Relaxed structures from a DFT study of Co(CH2CHCH2)(CO) adsorbed on Al/Co-terminated CoAl(110)

They can include metastable forms and reference structures, such as a clean host or a free molecule. Learned potentials proposed many of the starting structures, and made any amorphous part.

A slab (Al32C4Co33H5O), relaxed in rev-vdW-DF2 with the first 32 atoms held:
75
Lattice="9.8332 0 0 -3.2777 9.2708 0 0 0 22.5" pbc="T T F"
Al 0 0 6
Co 2.458 0 6
Al 4.917 0 6
Co 7.375 0 6
Co -0.819 2.318 6
Al 1.639 2.318 6
Co 4.097 2.318 6
Al 6.555 2.318 6
Al -1.639 4.635 6
Co 0.819 4.635 6
Al 3.278 4.635 6
Co 5.736 4.635 6
Co -2.458 6.953 6
Al 0 6.953 6
Co 2.458 6.953 6
Al 4.917 6.953 6
Co 0.819 1.159 8.007
Al 3.278 1.159 8.007
Co 5.736 1.159 8.007
Al 8.194 1.159 8.007
Al 0 3.477 8.007
Co 2.458 3.477 8.007
Al 4.917 3.477 8.007
Co 7.375 3.477 8.007
Co -0.819 5.794 8.007
Al 1.639 5.794 8.007
Co 4.097 5.794 8.007
Al 6.555 5.794 8.007
Al -1.639 8.112 8.007
Co 0.819 8.112 8.007
Al 3.278 8.112 8.007
Co 5.736 8.112 8.007
Co 2.458 0.002 9.997
Al 4.919 0.014 10.01
Al 1.646 2.318 10.012
Co 4.104 2.327 9.995
Al 6.564 2.313 10.028
Co 9.008 2.317 10.012
Al -1.634 4.627 9.996
Co 0.802 4.646 10.005
Al 3.266 4.641 10.031
Co 5.71 4.618 9.973
Co 2.466 6.946 10.012
Al -0.003 6.961 10.013
Al 4.899 6.967 10.048
Co 7.369 6.96 9.974
Co 4.127 9.266 10.029
Al -3.272 9.268 10.051
Co 0.843 1.183 11.95
Co 2.464 3.475 11.938
Al 6.444 5.754 11.868
Co 0.833 8.127 11.927
Co 5.75 1.172 11.953
Co 7.458 3.56 12.036
Co -0.875 5.747 12.004
Al 3.299 1.177 12.138
Al 8.207 1.182 12.145
Al 0.065 3.445 12.12
Al 4.938 3.471 12.113
Al 1.573 5.796 12.088
Co 4.028 5.798 12.108
Al 3.237 8.138 12.068
Co 5.765 8.077 12.139
Al -1.586 8.154 12.099
C 7.899 4.82 13.363
Co 7.312 6.711 13.702
C 4.295 6.83 14.014
C 4.267 5.395 14.099
C 5.532 7.641 14.122
H 5.188 4.907 14.446
H 3.382 7.353 14.35
H 3.367 4.94 14.522
O 7.918 5.061 14.596
H 5.354 8.622 14.583
H 6.263 7.157 14.917

A slab (Al32C4Co33H5O, net moment 1.3 μB), relaxed in rev-vdW-DF2 with the first 32 atoms held:
75
Lattice="9.8332 0 0 -3.2777 9.2708 0 0 0 22.5" pbc="T T F"
Al 0 0 6
Co 2.458 0 6
Al 4.917 0 6
Co 7.375 0 6
Co -0.819 2.318 6
Al 1.639 2.318 6
Co 4.097 2.318 6
Al 6.555 2.318 6
Al -1.639 4.635 6
Co 0.819 4.635 6
Al 3.278 4.635 6
Co 5.736 4.635 6
Co -2.458 6.953 6
Al 0 6.953 6
Co 2.458 6.953 6
Al 4.917 6.953 6
Co 0.819 1.159 8.007
Al 3.278 1.159 8.007
Co 5.736 1.159 8.007
Al 8.194 1.159 8.007
Al 0 3.477 8.007
Co 2.458 3.477 8.007
Al 4.917 3.477 8.007
Co 7.375 3.477 8.007
Co -0.819 5.794 8.007
Al 1.639 5.794 8.007
Co 4.097 5.794 8.007
Al 6.555 5.794 8.007
Al -1.639 8.112 8.007
Co 0.819 8.112 8.007
Al 3.278 8.112 8.007
Co 5.736 8.112 8.007
Al 0.006 0.005 10.025
Co 2.456 0.005 9.993
Co -0.814 2.318 9.993
Al 1.641 2.322 10.015
Co 4.095 2.317 9.991
Al 6.554 2.318 10.01
Al -1.638 4.636 10.016
Co 0.82 4.635 9.993
Al 3.27 4.627 9.999
Co 5.729 4.645 10.01
Co 2.466 6.949 10.004
Al 0.002 6.955 10.01
Al 4.915 6.953 10.031
Co 7.354 6.96 10.023
Al 1.64 9.269 10.015
Co 4.112 9.253 10.024
Co 0.833 1.179 11.934
Co 5.739 1.152 11.931
Co 2.469 3.489 11.937
Co 7.378 3.473 11.934
Co -0.805 5.802 11.93
Co 0.817 8.114 11.937
Co 4.093 5.79 11.963
Al 3.289 1.165 12.136
Al 8.171 1.19 12.093
Al 0.003 3.492 12.139
Al 4.929 3.46 12.113
Al 1.634 5.804 12.133
Al -1.606 8.109 12.102
Co 5.76 8.155 12.093
Al 6.599 5.767 12.165
Al 3.243 8.109 12.179
Co 4.998 6.703 13.911
C 5.741 8.482 13.877
O 5.837 9.201 14.822
H 3.027 5.023 14.947
H 5.418 4.306 15.035
C 3.798 5.735 15.238
C 5.14 5.312 15.368
H 7.199 5.978 15.492
C 6.151 6.266 15.594
H 3.443 6.621 15.78
H 5.957 7.148 16.208

A slab (Al32C4Co33H5O), relaxed in rev-vdW-DF2 with the first 32 atoms held:
75
Lattice="9.8332 0 0 -3.2777 9.2708 0 0 0 22.5" pbc="T T F"
Al 0 0 6
Co 2.458 0 6
Al 4.917 0 6
Co 7.375 0 6
Co -0.819 2.318 6
Al 1.639 2.318 6
Co 4.097 2.318 6
Al 6.555 2.318 6
Al -1.639 4.635 6
Co 0.819 4.635 6
Al 3.278 4.635 6
Co 5.736 4.635 6
Co -2.458 6.953 6
Al 0 6.953 6
Co 2.458 6.953 6
Al 4.917 6.953 6
Co 0.819 1.159 8.007
Al 3.278 1.159 8.007
Co 5.736 1.159 8.007
Al 8.194 1.159 8.007
Al 0 3.477 8.007
Co 2.458 3.477 8.007
Al 4.917 3.477 8.007
Co 7.375 3.477 8.007
Co -0.819 5.794 8.007
Al 1.639 5.794 8.007
Co 4.097 5.794 8.007
Al 6.555 5.794 8.007
Al -1.639 8.112 8.007
Co 0.819 8.112 8.007
Al 3.278 8.112 8.007
Co 5.736 8.112 8.007
Al 0.007 0.012 9.998
Co 7.377 -0.001 9.988
Al 1.63 2.308 9.997
Co 4.093 2.309 9.989
Al 6.548 2.313 10.038
Co 8.985 2.336 10.016
Al -1.637 4.64 10.036
Co 0.818 4.632 9.987
Co 5.732 4.636 10.018
Co 2.492 6.929 10.019
Co -2.447 6.966 9.979
Al 0.012 6.956 10.008
Co -0.812 9.267 9.984
Al 1.64 9.26 10.007
Al 3.282 4.63 10.056
Al 4.92 6.95 10.053
Co 5.722 1.101 11.938
Co 0.816 1.163 11.926
Co 2.397 3.416 11.927
Co -0.774 5.825 11.936
Co 0.846 8.097 11.935
Co 5.775 8.184 11.926
Al 6.631 5.91 12.016
Al 8.205 1.159 12.12
Al 4.835 3.376 12.059
Al -0.008 3.468 12.116
Co 7.368 3.457 12.093
Al 1.632 5.772 12.081
Al -1.6 8.149 12.145
Al 3.303 8.116 12.091
Al 3.261 1.119 12.151
Co 4.137 5.746 12.157
Co 6.015 4.56 13.758
H 3.618 6.181 13.829
C 7.386 3.28 13.957
C 4.269 5.385 14.335
O 7.893 2.668 14.841
H 3.648 4.596 14.773
H 5.717 6.94 14.886
C 5.389 5.91 15.065
C 6.204 4.99 15.746
H 7.175 5.304 16.133
H 5.779 4.095 16.209

A slab (Al32C4Co33H5O, net moment 2 μB), relaxed in rev-vdW-DF2 with the first 32 atoms held:
75
Lattice="9.8332 0 0 -3.2777 9.2708 0 0 0 22.5" pbc="T T F"
Al 0 0 6
Co 2.458 0 6
Al 4.917 0 6
Co 7.375 0 6
Co -0.819 2.318 6
Al 1.639 2.318 6
Co 4.097 2.318 6
Al 6.555 2.318 6
Al -1.639 4.635 6
Co 0.819 4.635 6
Al 3.278 4.635 6
Co 5.736 4.635 6
Co -2.458 6.953 6
Al 0 6.953 6
Co 2.458 6.953 6
Al 4.917 6.953 6
Co 0.819 1.159 8.007
Al 3.278 1.159 8.007
Co 5.736 1.159 8.007
Al 8.194 1.159 8.007
Al 0 3.477 8.007
Co 2.458 3.477 8.007
Al 4.917 3.477 8.007
Co 7.375 3.477 8.007
Co -0.819 5.794 8.007
Al 1.639 5.794 8.007
Co 4.097 5.794 8.007
Al 6.555 5.794 8.007
Al -1.639 8.112 8.007
Co 0.819 8.112 8.007
Al 3.278 8.112 8.007
Co 5.736 8.112 8.007
Co 2.429 0.029 10.026
Al 4.903 0.01 9.994
Co -0.786 2.301 10.024
Co 4.08 2.337 10.024
Al 6.566 2.313 10.009
Al -1.628 4.628 9.992
Co 0.841 4.622 10.028
Al 3.284 4.647 10.02
Co 5.732 4.641 9.994
Al 4.911 6.947 10.02
Co 7.369 6.946 9.983
Al -0.008 6.964 10.01
Co 2.47 6.957 9.99
Al 6.534 9.244 9.981
Co 4.089 9.264 9.987
Al 1.648 2.331 10.103
Co 5.695 1.132 11.926
Co 7.417 3.509 11.917
Co -0.841 5.757 11.926
Co 5.718 8.097 11.921
Co 0.815 8.176 11.922
Co 0.681 0.978 12.047
Co 4.054 5.805 12.023
Al 1.552 5.907 12.036
Al 8.1 1.184 12.085
Al 5.032 3.435 12.054
Al 6.561 5.792 12.089
Al -1.6 8.043 12.088
Al 3.259 8.124 12.121
Al 3.251 1.187 12.168
Al 0.021 3.469 12.169
Co 2.614 3.684 12.216
C 3.807 4.561 13.698
C 0.521 0.825 13.764
Co 1.69 2.389 13.849
H 4.048 5.709 13.758
H 4.682 4.054 14.163
C 2.599 4.257 14.495
H 1.852 5.055 14.582
O 0.45 0.719 14.954
C 2.545 3.196 15.426
H 3.45 2.612 15.637
H 1.803 3.234 16.229

A slab (Al32C4Co33H5O), relaxed in rev-vdW-DF2 with the first 32 atoms held:
75
Lattice="9.8332 0 0 -3.2777 9.2708 0 0 0 22.5" pbc="T T F"
Al 0 0 6
Co 2.458 0 6
Al 4.917 0 6
Co 7.375 0 6
Co -0.819 2.318 6
Al 1.639 2.318 6
Co 4.097 2.318 6
Al 6.555 2.318 6
Al -1.639 4.635 6
Co 0.819 4.635 6
Al 3.278 4.635 6
Co 5.736 4.635 6
Co -2.458 6.953 6
Al 0 6.953 6
Co 2.458 6.953 6
Al 4.917 6.953 6
Co 0.819 1.159 8.007
Al 3.278 1.159 8.007
Co 5.736 1.159 8.007
Al 8.194 1.159 8.007
Al 0 3.477 8.007
Co 2.458 3.477 8.007
Al 4.917 3.477 8.007
Co 7.375 3.477 8.007
Co -0.819 5.794 8.007
Al 1.639 5.794 8.007
Co 4.097 5.794 8.007
Al 6.555 5.794 8.007
Al -1.639 8.112 8.007
Co 0.819 8.112 8.007
Al 3.278 8.112 8.007
Co 5.736 8.112 8.007
Al 0.016 0.007 9.993
Co 7.377 0.023 9.986
Al 1.628 2.309 10.01
Co 4.106 2.306 10.007
Al 6.547 2.323 10.039
Co 9.004 2.319 9.985
Co 0.808 4.628 9.98
Al 3.272 4.637 10.028
Co 5.713 4.65 10.012
Al 8.186 4.635 10.001
Al 4.926 6.947 10.037
Co -2.45 6.955 9.995
Co 2.461 6.955 9.983
Co -0.792 9.251 10.015
Al 4.921 0.002 10.066
Al 0.004 6.956 10.053
Co 0.802 1.135 11.939
Co 2.438 3.445 11.924
Co 7.373 3.519 11.93
Co -0.878 5.752 11.946
Co 5.806 8.172 11.915
Al 1.548 5.726 12.007
Al 3.385 8.161 11.952
Al 3.231 1.183 12.08
Co 5.713 1.2 12.118
Al 8.189 1.193 12.114
Al -0.017 3.436 12.14
Al 4.902 3.494 12.066
Co 4.075 5.771 12.093
Al 6.539 5.822 12.119
Al -1.608 8.105 12.142
Co 0.872 8.135 12.113
Co 2.572 6.926 13.66
C 4.869 0.565 14.034
C 6.184 1.142 14.108
C 3.969 5.92 14.139
C 1.327 8.384 14.167
H 6.984 0.47 14.447
H 4.043 1.21 14.377
H 6.265 2.145 14.535
H 0.36 8.172 14.644
H 2.125 7.929 14.931
O 4.66 5.434 14.965

A slab (Al32C4Co33H5O, net moment 1.3 μB), relaxed in rev-vdW-DF2 with the first 32 atoms held:
75
Lattice="9.8332 0 0 -3.2777 9.2708 0 0 0 22.5" pbc="T T F"
Al 0 0 6
Co 2.458 0 6
Al 4.917 0 6
Co 7.375 0 6
Co -0.819 2.318 6
Al 1.639 2.318 6
Co 4.097 2.318 6
Al 6.555 2.318 6
Al -1.639 4.635 6
Co 0.819 4.635 6
Al 3.278 4.635 6
Co 5.736 4.635 6
Co -2.458 6.953 6
Al 0 6.953 6
Co 2.458 6.953 6
Al 4.917 6.953 6
Co 0.819 1.159 8.007
Al 3.278 1.159 8.007
Co 5.736 1.159 8.007
Al 8.194 1.159 8.007
Al 0 3.477 8.007
Co 2.458 3.477 8.007
Al 4.917 3.477 8.007
Co 7.375 3.477 8.007
Co -0.819 5.794 8.007
Al 1.639 5.794 8.007
Co 4.097 5.794 8.007
Al 6.555 5.794 8.007
Al -1.639 8.112 8.007
Co 0.819 8.112 8.007
Al 3.278 8.112 8.007
Co 5.736 8.112 8.007
Co 2.443 0.018 10.024
Al 4.916 0.002 10.015
Co -0.798 2.311 10.023
Al 1.641 2.317 10.03
Co 4.09 2.322 10.004
Al 6.553 2.316 10.01
Co 0.827 4.626 10.01
Al 3.286 4.644 9.998
Co 5.736 4.636 9.993
Al 8.193 4.635 10.016
Al 4.914 6.948 10.016
Al 0.001 6.952 10.01
Co 2.46 6.954 9.991
Co 7.369 6.953 9.993
Co 4.099 9.266 9.993
Al 6.55 9.266 10.025
Co 5.739 1.157 11.937
Co 7.361 3.469 11.93
Co -0.822 5.797 11.934
Co 4.087 5.782 11.938
Co 0.816 8.118 11.931
Co 5.723 8.091 11.935
Co 2.463 3.481 11.962
Co 0.795 1.116 12.094
Al 8.162 1.162 12.102
Al 4.922 3.466 12.133
Al 1.627 5.811 12.114
Al 6.552 5.779 12.139
Al -1.616 8.081 12.093
Al 3.266 8.105 12.136
Al 3.314 1.162 12.18
Al -0.043 3.504 12.165
C 0.814 0.791 13.877
Co 1.567 2.568 13.909
O 0.716 0.079 14.826
H 3.564 4.208 14.958
H 1.188 4.969 15.037
C 2.778 3.51 15.244
C 1.444 3.957 15.369
H -0.628 3.333 15.481
C 0.413 3.023 15.586
H 3.115 2.616 15.786
H 0.586 2.136 16.2
